Relaxed structures from a DFT study of an adlayer of atomic Br on Mo(321)

They can include metastable forms and reference structures, such as a clean host or a free molecule. Learned potentials proposed many of the starting structures, and made any amorphous part.

A slab (Br9Mo66), relaxed in rev-vdW-DF2 with the first 30 atoms held:
75
Lattice="9.9571 0 0 -1.9914 11.1768 0 0 0 25" pbc="T T F"
Mo 0 0 6
Mo 7.966 1.863 6
Mo 5.974 3.726 6
Mo 3.983 5.588 6
Mo 1.991 7.451 6
Mo 0 9.314 6
Mo 2.987 0.532 6.841
Mo 0.996 2.395 6.841
Mo 8.961 4.258 6.841
Mo 6.97 6.121 6.841
Mo 4.978 7.983 6.841
Mo 2.987 9.846 6.841
Mo 5.974 1.065 7.683
Mo 3.983 2.927 7.683
Mo 1.991 4.79 7.683
Mo 0 6.653 7.683
Mo 7.966 8.516 7.683
Mo 5.974 10.379 7.683
Mo 8.961 1.597 8.525
Mo 6.97 3.46 8.525
Mo 4.978 5.322 8.525
Mo 2.987 7.185 8.525
Mo 0.996 9.048 8.525
Mo -0.996 10.911 8.525
Mo 3.983 0.266 9.366
Mo 1.991 2.129 9.366
Mo 0 3.992 9.366
Mo 7.966 5.854 9.366
Mo 5.974 7.717 9.366
Mo 3.983 9.58 9.366
Mo 6.988 0.788 10.206
Mo 4.997 2.669 10.221
Mo 3.008 4.525 10.201
Mo 1.011 6.385 10.23
Mo -0.981 8.246 10.203
Mo 6.989 10.12 10.233
Mo 6.015 5.053 11.037
Mo 4.03 6.899 11.047
Mo 2.01 8.764 11.028
Mo 0.031 1.317 11.065
Mo 8.013 3.163 11.055
Mo 0.026 10.624 11.079
Mo 4.992 0.005 11.901
Mo 3.006 1.863 11.859
Mo 1.03 3.693 11.909
Mo -0.986 5.598 11.894
Mo 7.013 7.446 11.921
Mo 4.97 9.304 11.858
Mo 6.008 2.386 12.712
Mo 4.055 4.205 12.745
Mo 2.03 6.057 12.702
Mo 7.975 9.774 12.734
Mo 7.94 0.468 12.8
Mo 0.021 7.938 12.839
Mo 3.013 8.533 13.437
Mo 9.005 2.984 13.479
Mo 7.054 4.79 13.459
Mo 4.981 6.689 13.479
Mo 1.016 10.386 13.452
Mo 0.972 1.052 13.585
Mo 3.893 1.591 14.284
Mo 2.038 3.476 14.317
Mo 0.048 5.258 14.338
Mo 5.901 8.948 14.342
Mo 3.955 10.929 14.289
Mo 7.872 7.197 14.412
Br 8.878 1.171 15.301
Br 4.087 5.032 15.368
Br 0.319 7.619 15.529
Br 2.232 0.106 15.836
Br 7.61 5.079 16.028
Br 3.704 8.939 16.03
Br 5.566 1.452 16.287
Br 7.183 8.665 16.545
Br 0.994 4.067 16.593

A slab (Br9Mo66), relaxed in rev-vdW-DF2 with the first 30 atoms held:
75
Lattice="9.9571 0 0 -1.9914 11.1768 0 0 0 25" pbc="T T F"
Mo 0 0 6
Mo 7.966 1.863 6
Mo 5.974 3.726 6
Mo 3.983 5.588 6
Mo 1.991 7.451 6
Mo 0 9.314 6
Mo 2.987 0.532 6.841
Mo 0.996 2.395 6.841
Mo 8.961 4.258 6.841
Mo 6.97 6.121 6.841
Mo 4.978 7.983 6.841
Mo 2.987 9.846 6.841
Mo 5.974 1.065 7.683
Mo 3.983 2.927 7.683
Mo 1.991 4.79 7.683
Mo 0 6.653 7.683
Mo 7.966 8.516 7.683
Mo 5.974 10.379 7.683
Mo 8.961 1.597 8.525
Mo 6.97 3.46 8.525
Mo 4.978 5.322 8.525
Mo 2.987 7.185 8.525
Mo 0.996 9.048 8.525
Mo -0.996 10.911 8.525
Mo 3.983 0.266 9.366
Mo 1.991 2.129 9.366
Mo 0 3.992 9.366
Mo 7.966 5.854 9.366
Mo 5.974 7.717 9.366
Mo 3.983 9.58 9.366
Mo 6.985 0.808 10.23
Mo 4.999 2.661 10.201
Mo 3.002 4.534 10.23
Mo 1.016 6.386 10.201
Mo -0.98 8.259 10.231
Mo 6.99 10.112 10.2
Mo 0.044 1.304 11.058
Mo 8.005 3.177 11.074
Mo 6.018 5.03 11.059
Mo 4.021 6.903 11.074
Mo 2.036 8.756 11.059
Mo 0.039 10.629 11.074
Mo 4.997 0.007 11.855
Mo 3.007 1.856 11.902
Mo 1.014 3.733 11.855
Mo -0.976 5.581 11.903
Mo 6.989 7.459 11.854
Mo 5 9.307 11.902
Mo 7.987 0.46 12.706
Mo 4.003 4.185 12.707
Mo 0.021 7.912 12.706
Mo 5.957 2.324 12.804
Mo 1.974 6.049 12.805
Mo 7.95 9.775 12.805
Mo 0.993 1.197 13.489
Mo 8.973 2.892 13.482
Mo 6.965 4.924 13.489
Mo 4.991 6.619 13.482
Mo 2.985 8.65 13.489
Mo 1.009 10.344 13.483
Mo 3.977 1.572 14.334
Mo 1.925 3.412 14.344
Mo -0.006 5.297 14.333
Mo 7.9 7.14 14.344
Mo 5.972 9.02 14.332
Mo 3.916 10.864 14.344
Br 6.978 3.047 15.254
Br 2.997 6.774 15.253
Br -0.988 10.499 15.255
Br 3.714 3.335 16.248
Br -0.267 7.061 16.247
Br 5.705 10.784 16.246
Br 0.32 3.652 16.411
Br 6.296 7.375 16.413
Br 2.311 11.104 16.413

A slab (Br10Mo66), relaxed in rev-vdW-DF2 with the first 30 atoms held:
76
Lattice="9.9571 0 0 -1.9914 11.1768 0 0 0 25" pbc="T T F"
Mo 0 0 6
Mo 7.966 1.863 6
Mo 5.974 3.726 6
Mo 3.983 5.588 6
Mo 1.991 7.451 6
Mo 0 9.314 6
Mo 2.987 0.532 6.841
Mo 0.996 2.395 6.841
Mo 8.961 4.258 6.841
Mo 6.97 6.121 6.841
Mo 4.978 7.983 6.841
Mo 2.987 9.846 6.841
Mo 5.974 1.065 7.683
Mo 3.983 2.927 7.683
Mo 1.991 4.79 7.683
Mo 0 6.653 7.683
Mo 7.966 8.516 7.683
Mo 5.974 10.379 7.683
Mo 8.961 1.597 8.525
Mo 6.97 3.46 8.525
Mo 4.978 5.322 8.525
Mo 2.987 7.185 8.525
Mo 0.996 9.048 8.525
Mo -0.996 10.911 8.525
Mo 3.983 0.266 9.366
Mo 1.991 2.129 9.366
Mo 0 3.992 9.366
Mo 7.966 5.854 9.366
Mo 5.974 7.717 9.366
Mo 3.983 9.58 9.366
Mo 6.988 0.809 10.195
Mo 5.004 2.675 10.217
Mo 3.006 4.527 10.217
Mo 1.013 6.398 10.195
Mo -0.97 8.264 10.217
Mo 6.989 10.115 10.217
Mo 0.034 1.294 11.057
Mo 8.003 3.184 11.069
Mo 6.022 5.04 11.064
Mo 4.017 6.882 11.057
Mo 2.029 8.772 11.069
Mo 0.048 10.628 11.064
Mo 5.018 0.017 11.907
Mo 2.987 1.839 11.876
Mo 1.007 3.752 11.862
Mo -0.956 5.605 11.908
Mo 6.97 7.428 11.875
Mo 4.99 9.341 11.863
Mo 5.999 2.318 12.716
Mo 0.025 7.906 12.716
Mo 7.989 0.514 12.819
Mo 4.031 4.158 12.753
Mo 2.015 6.103 12.818
Mo 8.014 9.746 12.753
Mo 1.024 1.124 13.45
Mo 9.016 2.927 13.44
Mo 5.007 6.711 13.45
Mo 3.042 8.516 13.44
Mo 7.009 4.802 13.591
Mo 1.036 10.389 13.592
Mo 1.962 3.455 14.226
Mo 5.948 9.041 14.227
Mo 3.876 1.619 14.408
Mo -0.151 5.37 14.363
Mo 7.857 7.208 14.408
Mo 3.83 10.96 14.363
Br 5.059 4.782 15.259
Br -0.915 10.372 15.259
Br 8.094 0.134 15.507
Br 2.121 5.723 15.509
Br 8.335 3.642 15.838
Br 2.36 9.23 15.837
Br 5.332 1.341 16.511
Br 2.172 2.249 16.493
Br -0.644 6.928 16.51
Br 6.155 7.837 16.495

A slab (Br10Mo66), relaxed in rev-vdW-DF2 with the first 30 atoms held:
76
Lattice="9.9571 0 0 -1.9914 11.1768 0 0 0 25" pbc="T T F"
Mo 0 0 6
Mo 7.966 1.863 6
Mo 5.974 3.726 6
Mo 3.983 5.588 6
Mo 1.991 7.451 6
Mo 0 9.314 6
Mo 2.987 0.532 6.841
Mo 0.996 2.395 6.841
Mo 8.961 4.258 6.841
Mo 6.97 6.121 6.841
Mo 4.978 7.983 6.841
Mo 2.987 9.846 6.841
Mo 5.974 1.065 7.683
Mo 3.983 2.927 7.683
Mo 1.991 4.79 7.683
Mo 0 6.653 7.683
Mo 7.966 8.516 7.683
Mo 5.974 10.379 7.683
Mo 8.961 1.597 8.525
Mo 6.97 3.46 8.525
Mo 4.978 5.322 8.525
Mo 2.987 7.185 8.525
Mo 0.996 9.048 8.525
Mo -0.996 10.911 8.525
Mo 3.983 0.266 9.366
Mo 1.991 2.129 9.366
Mo 0 3.992 9.366
Mo 7.966 5.854 9.366
Mo 5.974 7.717 9.366
Mo 3.983 9.58 9.366
Mo 6.982 0.809 10.216
Mo 4.99 2.675 10.217
Mo 3.008 4.531 10.238
Mo 1.03 6.375 10.217
Mo -0.981 8.26 10.225
Mo 6.984 10.11 10.199
Mo 0.045 1.306 11.036
Mo 7.989 3.174 11.024
Mo 2.036 8.752 11.039
Mo 0.027 10.637 11.021
Mo 6.008 5.044 11.082
Mo 4.028 6.894 11.102
Mo 4.974 0.015 11.86
Mo 3.026 1.863 11.928
Mo 1.006 3.711 11.874
Mo -0.945 5.59 11.863
Mo 6.992 7.468 11.9
Mo 5.012 9.313 11.89
Mo 8.006 0.457 12.698
Mo 0.041 7.935 12.708
Mo 6.007 2.287 12.813
Mo 4.005 4.152 12.832
Mo 1.983 6.04 12.837
Mo 8.003 9.763 12.78
Mo 8.967 2.918 13.424
Mo 7.02 4.829 13.423
Mo 3.014 8.605 13.445
Mo 1.045 10.372 13.427
Mo 0.967 1.073 13.468
Mo 4.982 6.753 13.565
Mo -0.055 5.305 14.294
Mo 8.009 7.113 14.348
Mo 4.066 10.832 14.313
Mo 3.833 1.544 14.412
Mo 1.87 3.268 14.396
Mo 5.964 9.089 14.429
Br 5.183 4.808 15.219
Br 2.895 6.951 15.336
Br -1.83 10.616 15.386
Br 6.233 1.948 15.493
Br -0.388 3.321 16.016
Br 1.6 10.524 15.973
Br -0.154 6.924 16.303
Br 6.638 7.462 16.499
Br 2.953 2.716 16.659
Br 4.914 10.113 16.653

A slab (Br10Mo66), relaxed in rev-vdW-DF2 with the first 30 atoms held:
76
Lattice="9.9571 0 0 -1.9914 11.1768 0 0 0 25" pbc="T T F"
Mo 0 0 6
Mo 7.966 1.863 6
Mo 5.974 3.726 6
Mo 3.983 5.588 6
Mo 1.991 7.451 6
Mo 0 9.314 6
Mo 2.987 0.532 6.841
Mo 0.996 2.395 6.841
Mo 8.961 4.258 6.841
Mo 6.97 6.121 6.841
Mo 4.978 7.983 6.841
Mo 2.987 9.846 6.841
Mo 5.974 1.065 7.683
Mo 3.983 2.927 7.683
Mo 1.991 4.79 7.683
Mo 0 6.653 7.683
Mo 7.966 8.516 7.683
Mo 5.974 10.379 7.683
Mo 8.961 1.597 8.525
Mo 6.97 3.46 8.525
Mo 4.978 5.322 8.525
Mo 2.987 7.185 8.525
Mo 0.996 9.048 8.525
Mo -0.996 10.911 8.525
Mo 3.983 0.266 9.366
Mo 1.991 2.129 9.366
Mo 0 3.992 9.366
Mo 7.966 5.854 9.366
Mo 5.974 7.717 9.366
Mo 3.983 9.58 9.366
Mo 6.994 0.791 10.201
Mo 4.988 2.659 10.224
Mo 3.002 4.528 10.208
Mo 1.004 6.401 10.211
Mo -0.974 8.26 10.2
Mo 7.001 10.125 10.227
Mo 6.013 5.041 11.022
Mo 4.025 6.904 11.043
Mo 0.044 1.317 11.071
Mo 7.998 3.164 11.051
Mo 2.023 8.744 11.069
Mo 0.045 10.641 11.092
Mo 5.006 0.001 11.89
Mo 3.007 1.874 11.905
Mo 0.998 3.695 11.871
Mo -0.994 5.615 11.869
Mo 7.03 7.46 11.889
Mo 4.977 9.302 11.862
Mo 5.989 2.391 12.739
Mo 4.006 4.174 12.722
Mo 2.009 6.008 12.71
Mo 7.999 9.77 12.731
Mo 7.983 0.461 12.775
Mo 0.019 7.96 12.843
Mo 8.975 3.003 13.448
Mo 5.023 6.659 13.418
Mo 6.982 4.782 13.485
Mo 3.024 8.541 13.534
Mo 1.08 10.388 13.466
Mo 1.068 1.111 13.636
Mo -0.039 5.305 14.245
Mo 3.98 10.939 14.249
Mo 5.931 8.968 14.34
Mo 4.041 1.675 14.404
Mo 1.911 3.477 14.407
Mo 7.798 7.196 14.407
Br 3.168 6.267 15.15
Br 8.97 1.138 15.237
Br 0.178 7.595 15.531
Br 0.276 11.129 15.822
Br 6.866 5.23 16.029
Br 3.85 9.196 16.153
Br 5.945 1.34 16.265
Br 3.473 3.227 16.439
Br 0.354 4.113 16.512
Br 7.219 8.771 16.548

A slab (Br10Mo66), relaxed in rev-vdW-DF2 with the first 30 atoms held:
76
Lattice="9.9571 0 0 -1.9914 11.1768 0 0 0 25" pbc="T T F"
Mo 0 0 6
Mo 7.966 1.863 6
Mo 5.974 3.726 6
Mo 3.983 5.588 6
Mo 1.991 7.451 6
Mo 0 9.314 6
Mo 2.987 0.532 6.841
Mo 0.996 2.395 6.841
Mo 8.961 4.258 6.841
Mo 6.97 6.121 6.841
Mo 4.978 7.983 6.841
Mo 2.987 9.846 6.841
Mo 5.974 1.065 7.683
Mo 3.983 2.927 7.683
Mo 1.991 4.79 7.683
Mo 0 6.653 7.683
Mo 7.966 8.516 7.683
Mo 5.974 10.379 7.683
Mo 8.961 1.597 8.525
Mo 6.97 3.46 8.525
Mo 4.978 5.322 8.525
Mo 2.987 7.185 8.525
Mo 0.996 9.048 8.525
Mo -0.996 10.911 8.525
Mo 3.983 0.266 9.366
Mo 1.991 2.129 9.366
Mo 0 3.992 9.366
Mo 7.966 5.854 9.366
Mo 5.974 7.717 9.366
Mo 3.983 9.58 9.366
Mo 6.979 0.81 10.221
Mo 5.007 2.658 10.226
Mo 3.001 4.53 10.225
Mo 1.015 6.388 10.224
Mo -0.969 8.262 10.225
Mo 6.987 10.134 10.213
Mo 0.015 1.31 11.041
Mo 6.027 5.043 11.039
Mo 4.013 6.906 11.049
Mo 8.011 3.181 11.062
Mo 2.039 8.751 11.098
Mo 0.039 10.612 11.051
Mo 2.979 1.854 11.835
Mo 7.02 7.47 11.829
Mo 1.007 3.728 11.93
Mo -0.947 5.609 11.87
Mo 5.014 9.324 11.873
Mo 3.004 11.172 11.925
Mo 7.985 0.472 12.793
Mo 5.985 2.331 12.758
Mo 3.974 4.121 12.75
Mo 2.021 6.003 12.819
Mo 0.047 7.882 12.797
Mo 8.015 9.79 12.797
Mo 1.059 1.086 13.417
Mo 5.036 6.707 13.383
Mo 8.923 3.035 13.497
Mo 6.959 4.807 13.454
Mo 1.022 10.449 13.459
Mo 2.989 8.55 13.579
Mo 3.944 1.529 14.347
Mo 1.932 3.376 14.339
Mo 7.94 7.139 14.257
Mo 5.849 8.98 14.267
Mo 3.991 10.877 14.433
Mo -0.153 5.232 14.477
Br 3.31 6.492 15.218
Br 5.442 3.742 15.29
Br 8.163 1.369 15.386
Br 1.06 8.768 15.387
Br 7.979 9.482 15.544
Br 1.711 1.286 15.988
Br 8.195 5.962 16.522
Br 4.909 0.701 16.618
Br 1.199 4.499 16.581
Br 4.802 9.222 16.59

A slab (Br12Mo66), relaxed in rev-vdW-DF2 with the first 30 atoms held:
78
Lattice="9.9571 0 0 -1.9914 11.1768 0 0 0 25" pbc="T T F"
Mo 0 0 6
Mo 7.966 1.863 6
Mo 5.974 3.726 6
Mo 3.983 5.588 6
Mo 1.991 7.451 6
Mo 0 9.314 6
Mo 2.987 0.532 6.841
Mo 0.996 2.395 6.841
Mo 8.961 4.258 6.841
Mo 6.97 6.121 6.841
Mo 4.978 7.983 6.841
Mo 2.987 9.846 6.841
Mo 5.974 1.065 7.683
Mo 3.983 2.927 7.683
Mo 1.991 4.79 7.683
Mo 0 6.653 7.683
Mo 7.966 8.516 7.683
Mo 5.974 10.379 7.683
Mo 8.961 1.597 8.525
Mo 6.97 3.46 8.525
Mo 4.978 5.322 8.525
Mo 2.987 7.185 8.525
Mo 0.996 9.048 8.525
Mo -0.996 10.911 8.525
Mo 3.983 0.266 9.366
Mo 1.991 2.129 9.366
Mo 0 3.992 9.366
Mo 7.966 5.854 9.366
Mo 5.974 7.717 9.366
Mo 3.983 9.58 9.366
Mo 6.989 0.808 10.209
Mo 4.983 2.676 10.212
Mo 3.007 4.516 10.195
Mo 1.015 6.397 10.209
Mo -0.991 8.265 10.212
Mo 6.99 10.104 10.196
Mo 7.995 3.19 11.03
Mo 2.021 8.778 11.03
Mo 0.052 1.305 11.063
Mo 5.998 5.04 11.076
Mo 4.035 6.893 11.064
Mo 0.023 10.629 11.075
Mo 4.997 0.003 11.836
Mo -0.977 5.591 11.835
Mo 3.003 1.842 11.95
Mo 1.02 3.735 11.875
Mo 5.003 9.324 11.875
Mo 6.986 7.431 11.951
Mo 8.024 0.473 12.681
Mo 2.05 6.062 12.682
Mo 6.018 2.286 12.754
Mo 3.974 4.171 12.82
Mo 0.044 7.874 12.754
Mo 7.957 9.758 12.819
Mo 9.011 2.968 13.426
Mo 3.037 8.557 13.426
Mo 0.987 1.165 13.549
Mo 7.021 4.777 13.535
Mo 4.971 6.755 13.55
Mo 1.045 10.366 13.535
Mo 0.108 5.346 14.281
Mo 4.093 10.935 14.281
Mo 3.903 1.492 14.377
Mo 7.887 7.079 14.377
Mo 1.98 3.44 14.466
Mo 5.963 9.031 14.466
Br 4.869 4.841 15.19
Br -1.107 10.428 15.19
Br 6.225 2.124 15.388
Br 0.251 7.712 15.39
Br -0.234 2.111 15.779
Br 3.748 7.7 15.778
Br 8.065 4.965 16.075
Br 2.09 10.554 16.072
Br 1.537 5.069 16.47
Br 5.518 10.658 16.472
Br 3.063 2.359 16.662
Br 7.044 7.948 16.661

A slab (Br12Mo66), relaxed in rev-vdW-DF2 with the first 30 atoms held:
78
Lattice="9.9571 0 0 -1.9914 11.1768 0 0 0 25" pbc="T T F"
Mo 0 0 6
Mo 7.966 1.863 6
Mo 5.974 3.726 6
Mo 3.983 5.588 6
Mo 1.991 7.451 6
Mo 0 9.314 6
Mo 2.987 0.532 6.841
Mo 0.996 2.395 6.841
Mo 8.961 4.258 6.841
Mo 6.97 6.121 6.841
Mo 4.978 7.983 6.841
Mo 2.987 9.846 6.841
Mo 5.974 1.065 7.683
Mo 3.983 2.927 7.683
Mo 1.991 4.79 7.683
Mo 0 6.653 7.683
Mo 7.966 8.516 7.683
Mo 5.974 10.379 7.683
Mo 8.961 1.597 8.525
Mo 6.97 3.46 8.525
Mo 4.978 5.322 8.525
Mo 2.987 7.185 8.525
Mo 0.996 9.048 8.525
Mo -0.996 10.911 8.525
Mo 3.983 0.266 9.366
Mo 1.991 2.129 9.366
Mo 0 3.992 9.366
Mo 7.966 5.854 9.366
Mo 5.974 7.717 9.366
Mo 3.983 9.58 9.366
Mo 6.988 0.809 10.209
Mo 4.983 2.677 10.212
Mo 3.007 4.516 10.196
Mo 1.015 6.397 10.209
Mo -0.991 8.265 10.211
Mo 6.99 10.104 10.195
Mo 7.995 3.19 11.03
Mo 2.021 8.779 11.03
Mo 0.051 1.305 11.064
Mo 5.997 5.04 11.076
Mo 4.034 6.894 11.063
Mo 0.023 10.629 11.076
Mo 4.996 0.004 11.836
Mo -0.978 5.592 11.835
Mo 1.02 3.736 11.876
Mo 5.003 9.325 11.875
Mo 3.002 1.843 11.951
Mo 6.985 7.432 11.95
Mo 8.024 0.474 12.682
Mo 2.05 6.062 12.681
Mo 6.017 2.288 12.754
Mo 3.972 4.171 12.821
Mo 0.044 7.876 12.753
Mo 7.956 9.759 12.818
Mo 9.01 2.968 13.426
Mo 3.036 8.557 13.425
Mo 0.987 1.165 13.549
Mo 7.02 4.778 13.535
Mo 4.97 6.755 13.549
Mo 1.046 10.367 13.537
Mo 0.108 5.348 14.281
Mo 4.09 10.936 14.281
Mo 3.902 1.493 14.378
Mo 7.887 7.08 14.376
Mo 1.977 3.441 14.467
Mo 5.963 9.031 14.465
Br 4.87 4.842 15.19
Br -1.109 10.427 15.189
Br 6.225 2.124 15.389
Br 0.251 7.713 15.388
Br -0.233 2.112 15.778
Br 3.747 7.702 15.778
Br 8.065 4.965 16.074
Br 2.088 10.555 16.075
Br 1.535 5.07 16.471
Br 5.52 10.658 16.47
Br 3.063 2.362 16.663
Br 7.042 7.945 16.661

A slab (Br14Mo66), relaxed in rev-vdW-DF2 with the first 30 atoms held:
80
Lattice="9.9571 0 0 -1.9914 11.1768 0 0 0 25" pbc="T T F"
Mo 0 0 6
Mo 7.966 1.863 6
Mo 5.974 3.726 6
Mo 3.983 5.588 6
Mo 1.991 7.451 6
Mo 0 9.314 6
Mo 2.987 0.532 6.841
Mo 0.996 2.395 6.841
Mo 8.961 4.258 6.841
Mo 6.97 6.121 6.841
Mo 4.978 7.983 6.841
Mo 2.987 9.846 6.841
Mo 5.974 1.065 7.683
Mo 3.983 2.927 7.683
Mo 1.991 4.79 7.683
Mo 0 6.653 7.683
Mo 7.966 8.516 7.683
Mo 5.974 10.379 7.683
Mo 8.961 1.597 8.525
Mo 6.97 3.46 8.525
Mo 4.978 5.322 8.525
Mo 2.987 7.185 8.525
Mo 0.996 9.048 8.525
Mo -0.996 10.911 8.525
Mo 3.983 0.266 9.366
Mo 1.991 2.129 9.366
Mo 0 3.992 9.366
Mo 7.966 5.854 9.366
Mo 5.974 7.717 9.366
Mo 3.983 9.58 9.366
Mo 6.982 0.789 10.2
Mo 4.994 2.641 10.212
Mo 2.977 4.517 10.163
Mo 1.008 6.378 10.2
Mo -0.98 8.229 10.213
Mo 6.96 10.105 10.164
Mo 8.011 3.152 11.046
Mo 6.006 5.049 10.993
Mo 2.037 8.74 11.046
Mo 0.032 10.637 10.993
Mo 0.032 1.346 11.055
Mo 4.015 6.934 11.055
Mo 2.98 1.825 11.943
Mo -0.971 5.573 11.946
Mo 6.963 7.412 11.943
Mo 3.012 11.161 11.946
Mo 1.021 3.706 11.968
Mo 5.004 9.295 11.969
Mo 3.986 4.295 12.588
Mo 7.97 9.883 12.589
Mo 8.022 0.485 12.711
Mo 5.935 2.339 12.674
Mo 2.048 6.073 12.711
Mo -0.039 7.927 12.674
Mo 7.037 4.641 13.412
Mo 1.062 10.23 13.412
Mo 1.091 1.065 13.513
Mo 5.074 6.654 13.514
Mo 9.022 2.929 13.623
Mo 3.047 8.518 13.623
Mo 0.048 5.512 14.335
Mo 4.029 11.101 14.335
Mo 2.055 3.288 14.594
Mo 6.038 8.876 14.593
Mo 3.732 1.05 14.743
Mo 7.715 6.639 14.744
Br 4.605 3.465 14.81
Br -1.371 9.054 14.812
Br 8.265 1.013 15.253
Br 2.292 6.602 15.252
Br 0.006 3.685 16.018
Br 7.112 4.274 16.048
Br 3.99 9.274 16.018
Br 1.137 9.863 16.046
Br 1.593 1.214 16.205
Br 5.577 6.804 16.206
Br 5.31 1.169 16.814
Br -0.662 6.758 16.813
Br 2.872 4.147 17.239
Br 6.853 9.734 17.244
